Relaxed structures from a DFT study of an adlayer of CH3C on Al/Ir-terminated IrAl(110)

They can include metastable forms and reference structures, such as a clean host or a free molecule. Learned potentials proposed many of the starting structures, and made any amorphous part.

A slab (Al32C10H15Ir32), relaxed in rev-vdW-DF2 with the first 32 atoms held:
89
Lattice="10.4141 0 0 -3.4714 9.8185 0 0 0 22.5" pbc="T T F"
Ir 0.868 1.227 6
Al 3.471 1.227 6
Ir 6.075 1.227 6
Al 8.678 1.227 6
Al 0 3.682 6
Ir 2.603 3.682 6
Al 5.207 3.682 6
Ir 7.81 3.682 6
Ir -0.868 6.136 6
Al 1.736 6.136 6
Ir 4.339 6.136 6
Al 6.943 6.136 6
Al -1.736 8.591 6
Ir 0.868 8.591 6
Al 3.471 8.591 6
Ir 6.075 8.591 6
Al 0 0 8.126
Ir 2.603 0 8.126
Al 5.207 0 8.126
Ir 7.81 0 8.126
Ir -0.868 2.455 8.126
Al 1.736 2.455 8.126
Ir 4.339 2.455 8.126
Al 6.943 2.455 8.126
Al -1.736 4.909 8.126
Ir 0.868 4.909 8.126
Al 3.471 4.909 8.126
Ir 6.075 4.909 8.126
Ir -2.603 7.364 8.126
Al 0 7.364 8.126
Ir 2.603 7.364 8.126
Al 5.207 7.364 8.126
Ir 0.893 1.21 10.229
Ir 6.081 1.236 10.228
Al 8.68 1.226 10.178
Al 3.49 1.25 10.245
Al 5.187 3.696 10.248
Ir 7.804 3.673 10.228
Al 1.72 6.147 10.236
Al 6.927 6.111 10.245
Al -1.71 8.573 10.248
Ir 6.099 8.573 10.229
Al -0.027 3.645 10.271
Ir 2.563 3.727 10.293
Ir -0.854 6.112 10.271
Ir 4.284 6.16 10.293
Ir 0.896 8.586 10.271
Al 3.497 8.63 10.27
Ir 7.868 0.026 12.375
Al 10.372 0.029 12.445
Al 1.848 2.33 12.406
Ir 9.54 2.391 12.375
Ir 4.434 2.52 12.352
Ir 6.044 4.797 12.352
Al 0.159 7.251 12.399
Al 5.361 7.3 12.406
Ir -2.494 7.44 12.415
Ir -0.903 9.69 12.416
Al 5.147 0.148 12.466
Al 7.009 2.408 12.547
Ir 0.62 4.635 12.536
Al 8.518 4.916 12.467
Al 3.207 5.096 12.488
Ir 2.778 7.688 12.534
C 1.649 6.198 13.528
C 4.498 4.183 13.649
C -1.703 8.567 13.833
C 0.007 3.332 13.854
C 3.801 8.701 13.853
C 1.575 6.253 15.049
C 4.663 4.067 15.129
C 0.024 3.137 15.325
C -1.695 8.56 15.319
C 3.99 8.751 15.325
H 5.538 3.45 15.405
H 0.634 5.822 15.428
H 1.643 7.287 15.423
H 2.399 5.687 15.521
H -0.174 2.089 15.598
H 3.774 3.599 15.594
H 4.805 5.062 15.593
H 4.913 9.285 15.597
H -0.838 7.954 15.663
H -2.607 8.097 15.729
H -1.563 9.574 15.732
H 0.971 3.469 15.779
H -0.785 3.75 15.766
H 3.989 7.747 15.78
H 3.143 9.312 15.764

A slab (Al32C10H15Ir32), relaxed in rev-vdW-DF2 with the first 32 atoms held:
89
Lattice="10.4141 0 0 -3.4714 9.8185 0 0 0 22.5" pbc="T T F"
Ir 0.868 1.227 6
Al 3.471 1.227 6
Ir 6.075 1.227 6
Al 8.678 1.227 6
Al 0 3.682 6
Ir 2.603 3.682 6
Al 5.207 3.682 6
Ir 7.81 3.682 6
Ir -0.868 6.136 6
Al 1.736 6.136 6
Ir 4.339 6.136 6
Al 6.943 6.136 6
Al -1.736 8.591 6
Ir 0.868 8.591 6
Al 3.471 8.591 6
Ir 6.075 8.591 6
Al 0 0 8.126
Ir 2.603 0 8.126
Al 5.207 0 8.126
Ir 7.81 0 8.126
Ir -0.868 2.455 8.126
Al 1.736 2.455 8.126
Ir 4.339 2.455 8.126
Al 6.943 2.455 8.126
Al -1.736 4.909 8.126
Ir 0.868 4.909 8.126
Al 3.471 4.909 8.126
Ir 6.075 4.909 8.126
Ir -2.603 7.364 8.126
Al 0 7.364 8.126
Ir 2.603 7.364 8.126
Al 5.207 7.364 8.126
Ir 0.843 1.241 10.228
Al 3.469 1.229 10.177
Ir 6.069 1.218 10.226
Al 8.661 1.202 10.243
Al -0.022 3.697 10.244
Ir 2.583 3.701 10.228
Al 6.958 6.126 10.237
Al 1.754 6.161 10.243
Ir 0.875 8.6 10.226
Al 3.493 8.576 10.248
Al 5.183 3.643 10.271
Ir 7.785 3.689 10.273
Ir 4.396 6.113 10.294
Ir -0.883 6.158 10.273
Ir 6.116 8.546 10.294
Al -1.707 8.627 10.271
Ir 2.614 0.064 12.375
Al 10.306 0.127 12.412
Al 1.774 2.427 12.448
Ir 4.282 2.424 12.375
Ir -0.827 2.577 12.408
Ir 0.766 4.83 12.407
Al 3.315 4.969 12.413
Al 8.518 5.023 12.406
Ir 2.635 7.474 12.352
Ir 4.245 9.752 12.352
Al 6.999 2.304 12.459
Ir 5.897 4.582 12.535
Al 5.476 7.173 12.494
Al 0.161 7.361 12.459
Ir -2.354 7.641 12.535
Al 5.143 0.045 12.551
C 7.037 6.07 13.53
C 4.181 8.09 13.648
C -0.162 3.796 13.818
C 4.884 3.566 13.854
C -1.737 8.937 13.854
C 7.112 6.016 15.051
C 4.013 8.208 15.127
C 4.698 3.513 15.326
C -0.196 3.821 15.303
C -1.75 9.131 15.326
H 7.037 4.983 15.427
H 8.058 6.437 15.428
H 3.137 8.824 15.401
H 6.295 6.59 15.524
H 1.898 0.365 15.597
H 3.77 2.989 15.6
H 3.872 7.214 15.593
H 4.902 8.678 15.592
H 0.665 3.235 15.675
H -1.11 3.353 15.703
H -0.088 4.844 15.7
H 5.54 2.942 15.762
H 4.711 4.516 15.784
H -0.925 8.536 15.762
H -2.688 8.779 15.785

A slab (Al32C12H18Ir32), relaxed in rev-vdW-DF2 with the first 32 atoms held:
94
Lattice="10.4141 0 0 -3.4714 9.8185 0 0 0 22.5" pbc="T T F"
Ir 0.868 1.227 6
Al 3.471 1.227 6
Ir 6.075 1.227 6
Al 8.678 1.227 6
Al 0 3.682 6
Ir 2.603 3.682 6
Al 5.207 3.682 6
Ir 7.81 3.682 6
Ir -0.868 6.136 6
Al 1.736 6.136 6
Ir 4.339 6.136 6
Al 6.943 6.136 6
Al -1.736 8.591 6
Ir 0.868 8.591 6
Al 3.471 8.591 6
Ir 6.075 8.591 6
Al 0 0 8.126
Ir 2.603 0 8.126
Al 5.207 0 8.126
Ir 7.81 0 8.126
Ir -0.868 2.455 8.126
Al 1.736 2.455 8.126
Ir 4.339 2.455 8.126
Al 6.943 2.455 8.126
Al -1.736 4.909 8.126
Ir 0.868 4.909 8.126
Al 3.471 4.909 8.126
Ir 6.075 4.909 8.126
Ir -2.603 7.364 8.126
Al 0 7.364 8.126
Ir 2.603 7.364 8.126
Al 5.207 7.364 8.126
Ir 0.884 1.229 10.231
Al 3.492 1.235 10.222
Al 8.691 1.218 10.22
Al 5.169 3.709 10.239
Al 1.732 6.139 10.226
Al 6.942 6.115 10.222
Al -1.701 8.566 10.224
Ir 6.079 8.576 10.231
Ir 6.1 1.237 10.256
Al -0.038 3.633 10.261
Ir 2.554 3.727 10.288
Ir 7.81 3.655 10.256
Ir -0.816 6.099 10.278
Ir 4.28 6.169 10.288
Ir 0.92 8.555 10.277
Al 3.505 8.644 10.261
Ir 4.39 2.504 12.322
Ir 6.046 4.845 12.322
Ir -2.519 7.422 12.326
Ir -0.894 9.721 12.325
Al 5.146 0.127 12.433
Al 1.858 2.283 12.421
Al 8.538 4.925 12.433
Al 0.206 7.219 12.449
Al 5.411 7.306 12.421
Ir -0.781 2.246 12.519
Al 6.875 2.502 12.498
Ir 0.626 4.576 12.511
Al 3.208 5.096 12.476
Ir 2.837 7.704 12.511
Al -3.378 9.753 12.496
Ir 4.565 9.806 12.519
C 1.655 6.194 13.498
C 4.508 4.177 13.618
C -1.108 8.148 13.662
C 8.07 1.657 13.775
C 0.24 3.293 13.887
C 3.92 8.494 13.886
C 1.6 6.233 15.02
C 4.723 4.026 15.09
C -1.252 8.251 15.141
C 8.027 1.688 15.267
C 0.498 3.111 15.337
H 5.605 3.403 15.322
C 4.18 8.31 15.336
H 0.655 5.817 15.4
H 1.676 7.263 15.4
H -2.126 8.87 15.415
H 2.419 5.655 15.485
H 7.065 1.286 15.632
H 0.48 2.05 15.626
H 8.084 2.728 15.632
H 3.851 3.547 15.574
H 1.463 3.551 15.63
H 4.884 5.008 15.573
H -1.398 7.256 15.6
H 4.088 7.253 15.627
H -0.361 8.718 15.599
H 5.175 8.681 15.625
H 8.834 1.117 15.761
H -0.284 3.629 15.919
H 3.431 8.875 15.919

A slab (Al32C12H18Ir32), relaxed in rev-vdW-DF2 with the first 32 atoms held:
94
Lattice="10.4141 0 0 -3.4714 9.8185 0 0 0 22.5" pbc="T T F"
Ir 0.868 1.227 6
Al 3.471 1.227 6
Ir 6.075 1.227 6
Al 8.678 1.227 6
Al 0 3.682 6
Ir 2.603 3.682 6
Al 5.207 3.682 6
Ir 7.81 3.682 6
Ir -0.868 6.136 6
Al 1.736 6.136 6
Ir 4.339 6.136 6
Al 6.943 6.136 6
Al -1.736 8.591 6
Ir 0.868 8.591 6
Al 3.471 8.591 6
Ir 6.075 8.591 6
Al 0 0 8.126
Ir 2.603 0 8.126
Al 5.207 0 8.126
Ir 7.81 0 8.126
Ir -0.868 2.455 8.126
Al 1.736 2.455 8.126
Ir 4.339 2.455 8.126
Al 6.943 2.455 8.126
Al -1.736 4.909 8.126
Ir 0.868 4.909 8.126
Al 3.471 4.909 8.126
Ir 6.075 4.909 8.126
Ir -2.603 7.364 8.126
Al 0 7.364 8.126
Ir 2.603 7.364 8.126
Al 5.207 7.364 8.126
Al 3.471 1.192 10.23
Al 8.678 1.227 10.221
Al 5.265 3.641 10.234
Ir 2.639 3.653 10.232
Al 1.751 6.126 10.236
Ir 4.378 6.112 10.232
Al 6.976 6.148 10.23
Al -1.77 8.615 10.241
Ir 6.109 1.175 10.264
Ir 0.816 1.256 10.297
Al 0.06 3.747 10.277
Ir 7.872 3.667 10.264
Ir -0.842 6.15 10.253
Al 3.43 8.513 10.277
Ir 0.863 8.563 10.253
Ir 6.03 8.631 10.297
Ir -2.522 7.412 12.338
Ir -0.887 9.725 12.339
Al 7.17 2.294 12.395
Al 1.978 2.363 12.399
Ir 4.547 2.459 12.406
Ir 6.14 4.712 12.406
Al 3.631 4.797 12.419
Al -1.747 5.039 12.441
Al 5.374 7.166 12.399
Al 1.609 9.786 12.44
Al 10.161 0.178 12.496
Ir -0.623 2.801 12.516
Al -0.027 7.383 12.496
Ir 4.094 9.472 12.516
Ir 1.183 4.84 12.56
Ir 2.774 7.09 12.561
C 8.617 1.27 13.487
C -2.423 9.075 13.646
C 5.351 3.58 13.828
C 1.172 6.535 13.777
C 0.459 3.565 13.907
C 3.736 8.196 13.908
C 8.483 1.362 15.007
C -2.233 8.936 15.122
C 5.364 3.571 15.314
C 1.096 6.59 15.269
H 7.516 0.961 15.351
H 8.541 2.407 15.355
C 0.697 3.368 15.36
C 3.997 8.039 15.361
H -1.349 8.322 15.369
H 9.271 0.802 15.541
H 1.384 0.103 15.603
H 0.626 2.306 15.635
H 0.127 6.196 15.623
H 1.15 7.636 15.62
H 4.977 8.457 15.637
H 7.307 8.453 15.596
H 5.244 2.552 15.719
H 1.676 3.762 15.673
H 6.277 4.035 15.72
H 4.505 4.169 15.672
H 3.947 6.987 15.678
H 1.892 6.025 15.787
H -0.078 3.906 15.935
H 3.235 8.597 15.934

A slab (Al32C12H18Ir32), relaxed in rev-vdW-DF2 with the first 32 atoms held:
94
Lattice="10.4141 0 0 -3.4714 9.8185 0 0 0 22.5" pbc="T T F"
Ir 0.868 1.227 6
Al 3.471 1.227 6
Ir 6.075 1.227 6
Al 8.678 1.227 6
Al 0 3.682 6
Ir 2.603 3.682 6
Al 5.207 3.682 6
Ir 7.81 3.682 6
Ir -0.868 6.136 6
Al 1.736 6.136 6
Ir 4.339 6.136 6
Al 6.943 6.136 6
Al -1.736 8.591 6
Ir 0.868 8.591 6
Al 3.471 8.591 6
Ir 6.075 8.591 6
Al 0 0 8.126
Ir 2.603 0 8.126
Al 5.207 0 8.126
Ir 7.81 0 8.126
Ir -0.868 2.455 8.126
Al 1.736 2.455 8.126
Ir 4.339 2.455 8.126
Al 6.943 2.455 8.126
Al -1.736 4.909 8.126
Ir 0.868 4.909 8.126
Al 3.471 4.909 8.126
Ir 6.075 4.909 8.126
Ir -2.603 7.364 8.126
Al 0 7.364 8.126
Ir 2.603 7.364 8.126
Al 5.207 7.364 8.126
Ir 0.879 1.233 10.219
Ir 6.098 1.211 10.214
Al 8.684 1.219 10.182
Al 3.484 1.25 10.188
Al 5.164 3.658 10.242
Ir 7.774 3.671 10.24
Al 1.717 6.146 10.238
Al -0.045 3.668 10.274
Ir 2.542 3.741 10.287
Ir -0.879 6.145 10.299
Ir 4.302 6.123 10.313
Al 6.924 6.104 10.25
Al -1.683 8.615 10.28
Ir 0.922 8.575 10.265
Al 3.521 8.607 10.271
Ir 6.132 8.555 10.259
Ir 4.356 2.411 12.291
Ir 2.682 0.027 12.397
Al -0.006 0.096 12.43
Al 1.797 2.388 12.404
Ir 9.509 2.421 12.376
Al 8.467 4.952 12.384
Al 0.185 7.319 12.402
Al 5.413 7.265 12.375
Ir 4.422 9.817 12.379
Al 5.216 0.103 12.47
Al 6.979 2.343 12.529
Ir 5.953 4.632 12.452
Al 3.152 5.065 12.51
Ir 0.556 4.674 12.561
Ir -2.372 7.634 12.572
Ir 2.851 7.632 12.554
C 6.94 6.127 13.499
C 1.598 6.239 13.544
C 4.345 4.005 13.647
C -0.068 3.375 13.873
C 3.861 8.662 13.866
C -1.522 8.797 13.882
C 6.984 6.076 15.019
C 4.359 3.726 15.118
C 1.532 6.3 15.064
C -0.066 3.175 15.345
C 4.038 8.718 15.339
H 5.198 3.072 15.424
H 3.426 3.219 15.426
H 6.486 5.189 15.434
H 8.031 6.07 15.373
H 1.615 7.335 15.434
C -1.44 8.923 15.36
H 2.354 5.728 15.533
H 0.589 5.881 15.45
H 6.52 6.974 15.465
H -0.164 2.109 15.605
H 4.968 9.239 15.617
H 4.429 4.66 15.71
H -0.826 9.782 15.67
H 0.831 3.597 15.827
H -0.947 3.694 15.768
H 4.013 7.719 15.804
H -1.018 8.001 15.799
H -2.455 9.032 15.783
H 3.199 9.301 15.764

A slab (Al32C12H18Ir32), relaxed in rev-vdW-DF2 with the first 32 atoms held:
94
Lattice="10.4141 0 0 -3.4714 9.8185 0 0 0 22.5" pbc="T T F"
Ir 0.868 1.227 6
Al 3.471 1.227 6
Ir 6.075 1.227 6
Al 8.678 1.227 6
Al 0 3.682 6
Ir 2.603 3.682 6
Al 5.207 3.682 6
Ir 7.81 3.682 6
Ir -0.868 6.136 6
Al 1.736 6.136 6
Ir 4.339 6.136 6
Al 6.943 6.136 6
Al -1.736 8.591 6
Ir 0.868 8.591 6
Al 3.471 8.591 6
Ir 6.075 8.591 6
Al 0 0 8.126
Ir 2.603 0 8.126
Al 5.207 0 8.126
Ir 7.81 0 8.126
Ir -0.868 2.455 8.126
Al 1.736 2.455 8.126
Ir 4.339 2.455 8.126
Al 6.943 2.455 8.126
Al -1.736 4.909 8.126
Ir 0.868 4.909 8.126
Al 3.471 4.909 8.126
Ir 6.075 4.909 8.126
Ir -2.603 7.364 8.126
Al 0 7.364 8.126
Ir 2.603 7.364 8.126
Al 5.207 7.364 8.126
Ir 0.908 1.203 10.232
Al 3.505 1.239 10.23
Al 8.695 1.215 10.235
Al 5.173 3.706 10.241
Al 1.736 6.136 10.221
Al 6.943 6.101 10.23
Al -1.678 8.55 10.234
Ir 6.111 8.562 10.232
Ir 6.101 1.24 10.253
Al -0.041 3.603 10.277
Ir 2.559 3.721 10.297
Ir 7.807 3.653 10.253
Ir -0.833 6.084 10.264
Ir 4.287 6.165 10.297
Ir 0.929 8.576 10.264
Al 3.532 8.656 10.278
Ir 4.422 2.503 12.338
Ir 6.057 4.816 12.338
Al 5.197 0.13 12.44
Al 1.904 2.256 12.399
Al 8.553 4.876 12.44
Al 0.228 7.202 12.396
Al 5.449 7.272 12.4
Ir -2.396 7.367 12.405
Ir -0.802 9.621 12.406
Al -3.311 9.705 12.42
Al 6.917 2.473 12.496
Ir 0.624 4.562 12.515
Al 3.22 5.088 12.496
Ir 2.85 7.71 12.517
Ir -0.697 2.181 12.559
Ir 4.655 9.75 12.56
C 1.674 6.18 13.487
C 4.521 4.167 13.644
C 8.117 1.626 13.777
C -1.583 8.483 13.826
C 0.27 3.283 13.905
C 3.931 8.476 13.908
C 1.547 6.27 15.008
C 4.716 4.03 15.12
C 8.043 1.682 15.27
C -1.563 8.467 15.312
C 0.539 3.12 15.356
H 5.596 3.41 15.367
H 0.586 5.859 15.357
H 1.597 7.315 15.355
C 4.167 8.282 15.361
H 2.343 5.718 15.538
H 7.076 1.284 15.624
H 8.094 2.728 15.62
H 1.514 3.547 15.632
H 3.839 3.555 15.599
H 4.871 5.016 15.598
H 4.102 7.219 15.636
H 0.502 2.064 15.666
H -1.655 7.444 15.712
H 5.143 8.682 15.678
H -2.436 9.039 15.677
H -0.66 8.952 15.717
H 8.842 1.12 15.787
H -0.229 3.664 15.936
H 3.387 8.813 15.934

A slab (Al32C16H24Ir32), relaxed in rev-vdW-DF2 with the first 32 atoms held:
104
Lattice="10.4141 0 0 -3.4714 9.8185 0 0 0 22.5" pbc="T T F"
Ir 0.868 1.227 6
Al 3.471 1.227 6
Ir 6.075 1.227 6
Al 8.678 1.227 6
Al 0 3.682 6
Ir 2.603 3.682 6
Al 5.207 3.682 6
Ir 7.81 3.682 6
Ir -0.868 6.136 6
Al 1.736 6.136 6
Ir 4.339 6.136 6
Al 6.943 6.136 6
Al -1.736 8.591 6
Ir 0.868 8.591 6
Al 3.471 8.591 6
Ir 6.075 8.591 6
Al 0 0 8.126
Ir 2.603 0 8.126
Al 5.207 0 8.126
Ir 7.81 0 8.126
Ir -0.868 2.455 8.126
Al 1.736 2.455 8.126
Ir 4.339 2.455 8.126
Al 6.943 2.455 8.126
Al -1.736 4.909 8.126
Ir 0.868 4.909 8.126
Al 3.471 4.909 8.126
Ir 6.075 4.909 8.126
Ir -2.603 7.364 8.126
Al 0 7.364 8.126
Ir 2.603 7.364 8.126
Al 5.207 7.364 8.126
Ir 0.868 1.227 10.217
Al 3.49 1.236 10.223
Al 8.66 1.218 10.223
Al 1.74 6.148 10.22
Ir 4.339 6.136 10.243
Al 6.939 6.125 10.22
Ir 6.075 1.227 10.284
Al -0.08 3.657 10.251
Ir 2.551 3.705 10.255
Al 5.122 3.659 10.284
Ir 7.733 3.684 10.303
Ir -0.868 6.136 10.292
Al -1.655 8.616 10.251
Ir 0.946 8.589 10.303
Al 3.557 8.614 10.284
Ir 6.127 8.568 10.255
Al 0.107 0.058 12.382
Al 1.629 2.396 12.381
Al 6.735 2.509 12.393
Al 3.078 5.031 12.435
Al 8.468 4.967 12.388
Al 5.601 7.242 12.436
Al 0.211 7.306 12.387
Al 1.945 9.763 12.393
Ir 2.651 0.118 12.51
Ir 9.499 2.336 12.508
Ir 0.561 4.619 12.508
Ir -2.297 7.654 12.508
Ir 4.053 2.498 12.584
Ir 5.594 4.734 12.553
Ir 3.085 7.539 12.553
Ir 4.627 9.775 12.584
C 7.119 5.961 13.483
C 1.56 6.311 13.482
C 4.278 0.768 13.722
C 7.873 1.686 13.721
C 0.022 3.429 13.914
C -1.755 8.841 13.915
C 4.696 3.797 13.954
C 3.982 8.477 13.953
C 7.219 5.891 15.004
C 1.459 6.38 15.003
C 4.256 0.72 15.217
C 7.896 1.735 15.217
C 0.214 3.323 15.384
C 4.495 3.941 15.418
H 7.067 4.859 15.36
H 0.465 6.056 15.356
H 8.214 6.214 15.357
H 1.61 7.413 15.36
C 4.182 8.334 15.417
C -1.945 8.945 15.385
H 2.205 5.758 15.534
H 6.474 6.514 15.534
H 5.148 1.213 15.633
H 7.004 1.242 15.633
H 7.876 2.777 15.579
H 0.804 9.497 15.581
H 1.552 0.17 15.732
H 3.379 1.216 15.671
H 8.772 1.24 15.671
H 0.189 2.278 15.727
H 1.164 3.785 15.69
H 4.57 4.993 15.734
H 4.108 7.282 15.734
H -2.895 8.483 15.693
H 3.534 3.521 15.753
H 5.142 8.755 15.753
H 5.293 3.389 15.945
H -0.593 3.862 15.911
H -1.138 8.405 15.91
H 3.382 8.885 15.943

A slab (Al32C16H24Ir32), relaxed in rev-vdW-DF2 with the first 32 atoms held:
104
Lattice="10.4141 0 0 -3.4714 9.8185 0 0 0 22.5" pbc="T T F"
Ir 0.868 1.227 6
Al 3.471 1.227 6
Ir 6.075 1.227 6
Al 8.678 1.227 6
Al 0 3.682 6
Ir 2.603 3.682 6
Al 5.207 3.682 6
Ir 7.81 3.682 6
Ir -0.868 6.136 6
Al 1.736 6.136 6
Ir 4.339 6.136 6
Al 6.943 6.136 6
Al -1.736 8.591 6
Ir 0.868 8.591 6
Al 3.471 8.591 6
Ir 6.075 8.591 6
Al 0 0 8.126
Ir 2.603 0 8.126
Al 5.207 0 8.126
Ir 7.81 0 8.126
Ir -0.868 2.455 8.126
Al 1.736 2.455 8.126
Ir 4.339 2.455 8.126
Al 6.943 2.455 8.126
Al -1.736 4.909 8.126
Ir 0.868 4.909 8.126
Al 3.471 4.909 8.126
Ir 6.075 4.909 8.126
Ir -2.603 7.364 8.126
Al 0 7.364 8.126
Ir 2.603 7.364 8.126
Al 5.207 7.364 8.126
Ir 0.868 1.227 10.243
Al 3.467 1.216 10.22
Al 8.682 1.239 10.22
Al 1.717 6.128 10.223
Ir 4.339 6.136 10.217
Al 6.962 6.146 10.223
Ir 6.075 1.227 10.292
Al 0.086 3.705 10.284
Ir 2.656 3.659 10.255
Al 5.287 3.707 10.251
Ir 7.888 3.68 10.303
Ir -0.868 6.136 10.284
Al -1.822 8.568 10.284
Ir 0.79 8.593 10.303
Al 3.391 8.566 10.251
Ir 6.022 8.614 10.255
Al 4.997 0.058 12.387
Al 10.021 0.122 12.435
Al 2.129 2.332 12.435
Al 7.153 2.397 12.387
Al -1.527 4.854 12.393
Al 3.578 4.968 12.382
Al 5.1 7.305 12.382
Al -0.209 7.419 12.393
Ir 4.644 2.745 12.507
Ir 6.122 5.027 12.509
Ir 2.556 7.246 12.509
Ir 4.034 9.529 12.507
Ir -0.387 2.629 12.553
Ir 1.155 4.866 12.583
Ir 7.524 7.407 12.583
Ir -1.349 9.643 12.553
C 3.648 1.051 13.482
C 8.502 1.403 13.482
C 7.749 5.677 13.721
C 0.93 6.595 13.721
C 5.188 3.931 13.914
C 3.49 8.342 13.914
C 0.511 3.567 13.953
C -2.246 8.706 13.953
C 3.748 0.98 15.003
C 8.402 1.474 15.003
C 7.727 5.632 15.216
C 0.953 6.64 15.216
H 7.407 1.152 15.356
H 4.743 1.303 15.356
H 8.554 2.507 15.359
C 0.712 3.422 15.417
C 5.001 4.033 15.384
C 3.677 8.241 15.384
C -2.448 8.852 15.416
H 0.126 9.765 15.358
H 9.147 0.851 15.534
H 3.003 1.602 15.534
H 7.748 4.591 15.582
H -1.797 6.127 15.632
H 0.062 6.145 15.632
H 0.932 7.681 15.583
H 1.1 0.085 15.731
H 0.636 2.369 15.731
H 4.053 3.57 15.694
H 5.026 5.077 15.731
H 1.83 6.144 15.668
H 6.849 6.127 15.669
H 3.647 7.198 15.732
H 4.627 8.701 15.693
H 1.674 3.84 15.752
H 7.003 8.435 15.751
H 5.811 3.494 15.907
H -0.085 3.973 15.946
H -1.653 8.298 15.946
H 2.87 8.784 15.906

A slab (Al32C16H24Ir32), relaxed in rev-vdW-DF2 with the first 32 atoms held:
104
Lattice="10.4141 0 0 -3.4714 9.8185 0 0 0 22.5" pbc="T T F"
Ir 0.868 1.227 6
Al 3.471 1.227 6
Ir 6.075 1.227 6
Al 8.678 1.227 6
Al 0 3.682 6
Ir 2.603 3.682 6
Al 5.207 3.682 6
Ir 7.81 3.682 6
Ir -0.868 6.136 6
Al 1.736 6.136 6
Ir 4.339 6.136 6
Al 6.943 6.136 6
Al -1.736 8.591 6
Ir 0.868 8.591 6
Al 3.471 8.591 6
Ir 6.075 8.591 6
Al 0 0 8.126
Ir 2.603 0 8.126
Al 5.207 0 8.126
Ir 7.81 0 8.126
Ir -0.868 2.455 8.126
Al 1.736 2.455 8.126
Ir 4.339 2.455 8.126
Al 6.943 2.455 8.126
Al -1.736 4.909 8.126
Ir 0.868 4.909 8.126
Al 3.471 4.909 8.126
Ir 6.075 4.909 8.126
Ir -2.603 7.364 8.126
Al 0 7.364 8.126
Ir 2.603 7.364 8.126
Al 5.207 7.364 8.126
Al 3.46 1.229 10.244
Ir 6.075 1.228 10.219
Al 8.69 1.225 10.244
Al -0.003 3.684 10.225
Al 5.184 3.695 10.221
Ir 7.798 3.683 10.225
Ir -0.867 6.136 10.231
Al -1.733 8.588 10.225
Ir 0.881 8.59 10.226
Al 3.495 8.578 10.221
Ir 0.868 1.227 10.289
Ir 2.606 3.692 10.311
Al 1.724 6.13 10.275
Ir 4.339 6.136 10.333
Al 6.954 6.143 10.275
Ir 6.072 8.581 10.31
Al 5.296 0.006 12.365
Al 10.382 0.077 12.411
Al 1.768 2.376 12.412
Al 6.854 2.448 12.365
Al 8.463 4.944 12.383
Al 0.218 7.327 12.386
Ir 7.827 0.126 12.489
Ir 4.324 2.327 12.49
Ir 9.358 2.468 12.487
Ir 5.854 4.631 12.481
Ir 0.495 4.754 12.463
Al 3.154 5.045 12.462
Al 5.527 7.228 12.46
Ir -2.228 7.516 12.463
Ir 2.825 7.641 12.479
Ir -0.679 9.805 12.487
C 7.031 6.076 13.464
C 1.649 6.195 13.464
C 0.578 3.119 13.739
C 4.315 4.102 13.728
C 4.366 8.17 13.727
C -2.314 9.152 13.737
C 3.766 1.011 13.86
C 8.384 1.442 13.858
C 7.154 5.971 14.977
C 1.526 6.3 14.977
C 0.529 3.169 15.232
C 4.41 4.068 15.219
C 4.271 8.203 15.218
C -2.268 9.101 15.231
C 3.942 0.898 15.327
C 8.206 1.556 15.325
H 7.1 4.921 15.306
H 0.59 5.85 15.34
H 8.106 6.392 15.337
H 1.544 7.354 15.301
H 2.36 5.797 15.494
H 6.34 6.505 15.493
H 5.279 3.489 15.586
H 1.454 3.621 15.627
H -0.313 3.762 15.636
H 4.523 5.09 15.62
H 4.169 7.181 15.619
H -1.428 8.504 15.634
H 7.221 8.651 15.624
H 3.398 8.774 15.586
H 1.275 0.291 15.669
H 7.254 1.113 15.654
H 4.895 1.337 15.656
H 0.461 2.159 15.669
H 8.257 2.603 15.66
H 3.506 3.641 15.684
H 5.171 8.639 15.682
H 0.415 9.67 15.662
H 9.014 1.008 15.841
H 3.136 1.452 15.841
